Relaxed structures from a DFT study of Pt(MeCp)Me3 adsorbed on bare Mo(110)

They can include metastable forms and reference structures, such as a clean host or a free molecule. Learned potentials proposed many of the starting structures, and made any amorphous part.

A slab (C9H16Mo64Pt), relaxed in r2SCAN+rVV10 with the first 32 atoms held:
90
Lattice="10.8912 0 0 -3.6304 10.2683 0 0 0 28" pbc="T T F"
Mo 0.908 1.284 5
Mo 3.63 1.284 5
Mo 6.353 1.284 5
Mo 9.076 1.284 5
Mo 0 3.851 5
Mo 2.723 3.851 5
Mo 5.446 3.851 5
Mo 8.168 3.851 5
Mo -0.908 6.418 5
Mo 1.815 6.418 5
Mo 4.538 6.418 5
Mo 7.261 6.418 5
Mo -1.815 8.985 5
Mo 0.908 8.985 5
Mo 3.63 8.985 5
Mo 6.353 8.985 5
Mo 0 0 7.223
Mo 2.723 0 7.223
Mo 5.446 0 7.223
Mo 8.168 0 7.223
Mo -0.908 2.567 7.223
Mo 1.815 2.567 7.223
Mo 4.538 2.567 7.223
Mo 7.261 2.567 7.223
Mo -1.815 5.134 7.223
Mo 0.908 5.134 7.223
Mo 3.63 5.134 7.223
Mo 6.353 5.134 7.223
Mo -2.723 7.701 7.223
Mo 0 7.701 7.223
Mo 2.723 7.701 7.223
Mo 5.446 7.701 7.223
Mo 3.616 1.274 9.431
Mo 9.074 1.284 9.436
Mo -0.895 6.419 9.442
Mo 7.258 6.445 9.436
Mo 0.906 8.981 9.433
Mo 3.646 8.977 9.448
Mo 6.358 8.986 9.435
Mo 0.9 1.286 9.452
Mo 6.33 1.299 9.462
Mo 2.753 3.832 9.474
Mo -0.003 3.854 9.454
Mo 5.439 3.858 9.484
Mo 8.169 3.857 9.462
Mo 1.833 6.39 9.457
Mo 4.54 6.409 9.472
Mo -1.817 8.989 9.454
Mo 8.156 0.016 11.546
Mo -2.719 7.748 11.549
Mo 10.875 0.018 11.584
Mo 7.28 2.511 11.609
Mo 9.979 2.538 11.576
Mo 1.797 2.569 11.569
Mo -1.785 5.108 11.615
Mo 0.89 5.111 11.556
Mo 6.375 5.231 11.623
Mo -0.004 7.697 11.582
Mo 2.673 7.709 11.551
Mo -0.916 10.234 11.553
Mo 1.784 10.238 11.556
Mo 4.468 2.491 11.726
Mo 5.482 7.693 11.726
Mo 3.737 5.146 11.787
H 7.806 5.786 13.141
H 3.487 2.071 13.452
C 3.624 7.078 13.535
H 2.66 7.681 13.567
Pt 5.984 3.541 13.686
H 8.632 4.21 13.7
C 7.693 4.795 13.748
C 4.838 7.753 13.997
H 4.895 8.835 14.09
C 4.332 2.342 14.18
C 3.59 5.787 14.186
H 2.686 5.202 14.311
H 4.613 1.381 14.614
H 7.674 5.263 14.734
H 3.784 2.927 14.925
C 5.473 6.893 14.939
C 4.73 5.715 15.038
H 7.52 7.513 15.121
H 6.939 1.576 15.198
C 6.834 2.643 15.398
H 7.81 3.06 15.643
H 4.929 4.93 15.758
C 6.655 7.282 15.754
H 6.154 2.78 16.243
H 6.442 8.19 16.325
H 6.938 6.499 16.459

A slab (C9H16Mo64Pt), relaxed in r2SCAN+rVV10 with the first 32 atoms held:
90
Lattice="10.8912 0 0 -3.6304 10.2683 0 0 0 28" pbc="T T F"
Mo 0.908 1.284 5
Mo 3.63 1.284 5
Mo 6.353 1.284 5
Mo 9.076 1.284 5
Mo 0 3.851 5
Mo 2.723 3.851 5
Mo 5.446 3.851 5
Mo 8.168 3.851 5
Mo -0.908 6.418 5
Mo 1.815 6.418 5
Mo 4.538 6.418 5
Mo 7.261 6.418 5
Mo -1.815 8.985 5
Mo 0.908 8.985 5
Mo 3.63 8.985 5
Mo 6.353 8.985 5
Mo 0 0 7.223
Mo 2.723 0 7.223
Mo 5.446 0 7.223
Mo 8.168 0 7.223
Mo -0.908 2.567 7.223
Mo 1.815 2.567 7.223
Mo 4.538 2.567 7.223
Mo 7.261 2.567 7.223
Mo -1.815 5.134 7.223
Mo 0.908 5.134 7.223
Mo 3.63 5.134 7.223
Mo 6.353 5.134 7.223
Mo -2.723 7.701 7.223
Mo 0 7.701 7.223
Mo 2.723 7.701 7.223
Mo 5.446 7.701 7.223
Mo 3.629 1.291 9.449
Mo 6.364 1.3 9.44
Mo 8.149 3.824 9.422
Mo 0.914 8.994 9.445
Mo 3.638 8.988 9.448
Mo 0.914 1.275 9.454
Mo 9.085 1.279 9.452
Mo -0.013 3.861 9.458
Mo 2.697 3.867 9.454
Mo 5.437 3.857 9.451
Mo -0.92 6.399 9.467
Mo 1.793 6.433 9.468
Mo 4.529 6.42 9.452
Mo 7.275 6.407 9.455
Mo -1.794 8.969 9.467
Mo 6.377 8.966 9.452
Mo 2.708 0.033 11.643
Mo 5.482 0.058 11.572
Mo 9.957 2.542 11.557
Mo 1.816 2.557 11.565
Mo 4.517 2.588 11.579
Mo 7.254 2.558 11.576
Mo 9.009 5.042 11.614
Mo 3.596 5.149 11.571
Mo 6.336 5.102 11.557
Mo 2.767 7.698 11.636
Mo 5.438 7.698 11.561
Mo -3.604 10.242 11.571
Mo 4.566 10.256 11.575
Mo 0.85 5.176 11.72
Mo -2.663 7.662 11.718
Mo 0.088 7.824 11.691
H 2.601 9.122 13.145
H 4.088 0.339 13.164
C 1.567 8.578 13.439
C 0.31 9.447 13.444
H 1.574 4.849 13.506
H 7.664 8.295 13.467
Pt -1.09 6.182 13.698
C 0.592 4.977 14.116
C 8.139 7.442 14.103
H 0.304 3.966 14.404
H 7.287 6.867 14.467
H 3.086 6.448 14.65
C 1.721 8.104 14.788
C -0.167 9.394 14.792
H -2.372 8.066 14.916
H 1.019 5.479 14.989
H -1.031 9.943 15.139
H 3.807 7.941 15.202
C 2.896 7.333 15.268
H 8.181 4.928 15.393
C -1.735 5.389 15.558
C 0.651 8.57 15.558
H -1.046 4.645 15.952
H -1.842 6.204 16.277
H 2.771 7.02 16.305
H 0.493 8.324 16.6

A slab (C9H16Mo64Pt), relaxed in rev-vdW-DF2 with the first 32 atoms held:
90
Lattice="10.9054 0 0 -3.6351 10.2817 0 0 0 28.0364" pbc="T T F"
Mo 0.909 1.286 5.007
Mo 3.635 1.286 5.007
Mo 6.361 1.286 5.007
Mo 9.088 1.286 5.007
Mo 0 3.856 5.007
Mo 2.727 3.856 5.007
Mo 5.453 3.856 5.007
Mo 8.179 3.856 5.007
Mo -0.909 6.426 5.007
Mo 1.817 6.426 5.007
Mo 4.544 6.426 5.007
Mo 7.27 6.426 5.007
Mo -1.817 8.997 5.007
Mo 0.909 8.997 5.007
Mo 3.635 8.997 5.007
Mo 6.361 8.997 5.007
Mo 0 0 7.232
Mo 2.727 0 7.232
Mo 5.453 0 7.232
Mo 8.179 0 7.232
Mo -0.909 2.57 7.232
Mo 1.817 2.57 7.232
Mo 4.544 2.57 7.232
Mo 7.27 2.57 7.232
Mo -1.817 5.141 7.232
Mo 0.909 5.141 7.232
Mo 3.635 5.141 7.232
Mo 6.361 5.141 7.232
Mo -2.727 7.711 7.232
Mo 0 7.711 7.232
Mo 2.727 7.711 7.232
Mo 5.453 7.711 7.232
Mo 3.62 1.276 9.441
Mo 9.085 1.286 9.446
Mo 7.267 6.453 9.445
Mo 0.906 8.991 9.443
Mo 6.365 8.997 9.447
Mo 0.901 1.286 9.461
Mo 6.337 1.301 9.473
Mo 2.759 3.838 9.486
Mo -0.002 3.859 9.464
Mo 5.444 3.862 9.498
Mo 8.178 3.862 9.473
Mo -0.897 6.426 9.453
Mo 1.837 6.397 9.468
Mo 4.546 6.418 9.485
Mo -1.819 9.001 9.463
Mo 3.652 8.989 9.459
Mo 8.169 0.015 11.558
Mo 10.887 0.02 11.599
Mo 7.292 2.517 11.62
Mo 9.992 2.543 11.591
Mo 1.797 2.57 11.583
Mo -1.785 5.114 11.625
Mo 0.897 5.117 11.57
Mo 6.381 5.241 11.642
Mo -0.005 7.707 11.596
Mo 2.675 7.721 11.564
Mo -2.719 7.761 11.563
Mo -0.917 10.247 11.569
Mo 1.786 10.252 11.57
Mo 4.47 2.493 11.74
Mo 5.49 7.699 11.741
Mo 3.743 5.149 11.805
H 7.809 5.82 13.159
H 3.499 2.048 13.475
C 3.623 7.088 13.547
H 2.653 7.7 13.585
Pt 5.991 3.548 13.71
H 8.648 4.225 13.703
C 7.702 4.818 13.764
C 4.841 7.76 14.019
H 4.902 8.851 14.111
C 4.347 2.327 14.208
C 3.579 5.792 14.2
H 2.663 5.21 14.328
H 4.645 1.361 14.642
H 7.696 5.282 14.762
H 3.786 2.906 14.961
C 5.462 6.9 14.977
C 4.713 5.718 15.07
H 6.955 1.574 15.235
H 7.511 7.545 15.192
C 6.864 2.652 15.426
H 7.855 3.067 15.649
H 4.892 4.936 15.808
C 6.635 7.292 15.814
H 6.196 2.811 16.287
H 6.402 8.196 16.401
H 6.921 6.498 16.518

A slab (C9H16Mo64Pt), relaxed in vdW-DF2 with the first 32 atoms held:
90
Lattice="11.1831 0 0 -3.7277 10.5435 0 0 0 28.7504" pbc="T T F"
Mo 0.932 1.318 5.134
Mo 3.727 1.318 5.134
Mo 6.523 1.318 5.134
Mo 9.319 1.318 5.134
Mo 0 3.954 5.134
Mo 2.796 3.954 5.134
Mo 5.592 3.954 5.134
Mo 8.387 3.954 5.134
Mo -0.932 6.59 5.134
Mo 1.864 6.59 5.134
Mo 4.66 6.59 5.134
Mo 7.456 6.59 5.134
Mo -1.864 9.226 5.134
Mo 0.932 9.226 5.134
Mo 3.727 9.226 5.134
Mo 6.523 9.226 5.134
Mo 0 0 7.417
Mo 2.796 0 7.417
Mo 5.592 0 7.417
Mo 8.387 0 7.417
Mo -0.932 2.636 7.417
Mo 1.864 2.636 7.417
Mo 4.66 2.636 7.417
Mo 7.456 2.636 7.417
Mo -1.864 5.272 7.417
Mo 0.932 5.272 7.417
Mo 3.727 5.272 7.417
Mo 6.523 5.272 7.417
Mo -2.796 7.907 7.417
Mo 0 7.907 7.417
Mo 2.796 7.907 7.417
Mo 5.592 7.907 7.417
Mo 0.926 1.32 9.707
Mo 3.718 1.317 9.691
Mo 6.496 1.34 9.713
Mo 9.312 1.317 9.695
Mo 2.827 3.929 9.721
Mo -0.001 3.955 9.705
Mo 5.594 3.951 9.748
Mo 8.389 3.957 9.706
Mo -0.94 6.59 9.703
Mo 1.866 6.574 9.703
Mo 4.647 6.598 9.739
Mo 7.433 6.612 9.704
Mo -1.863 9.227 9.706
Mo 0.948 9.211 9.708
Mo 3.749 9.215 9.71
Mo 6.531 9.226 9.694
Mo 0.014 0.021 11.881
Mo 5.553 0.005 11.851
Mo 8.387 0 11.865
Mo 1.851 2.639 11.863
Mo 7.524 2.601 11.939
Mo 10.253 2.623 11.885
Mo -1.861 5.277 11.895
Mo 0.902 5.264 11.863
Mo 3.75 5.342 11.946
Mo 6.538 5.277 11.914
Mo -2.793 7.92 11.875
Mo -0.016 7.908 11.887
Mo -0.946 10.519 11.87
Mo 2.739 7.945 11.995
Mo 5.628 7.919 12.005
Mo 4.652 2.608 12.093
H 3.533 2.583 13.859
Pt 6.505 3.216 14.266
H 8.618 5.097 14.298
C 3.39 6.447 14.428
C 3.032 7.854 14.36
C 4.264 8.6 14.393
C 4.807 6.363 14.49
C 5.378 7.699 14.486
C 4.414 2.539 14.574
H 4.327 9.666 14.581
H 5.368 5.475 14.741
H 2.706 5.649 14.676
H 2.077 8.257 14.668
C 8.313 4.225 14.899
H 7.502 7.381 14.879
H 4.362 1.547 15.019
H 9.163 3.545 14.977
H 6.99 9.069 14.985
C 6.686 8.04 15.185
H 4.134 3.287 15.325
H 6.479 1.009 15.827
H 8.078 4.61 15.899
C 6.926 1.989 15.993
H 7.999 1.9 16.145
H 6.564 7.93 16.27
H 6.462 2.47 16.858
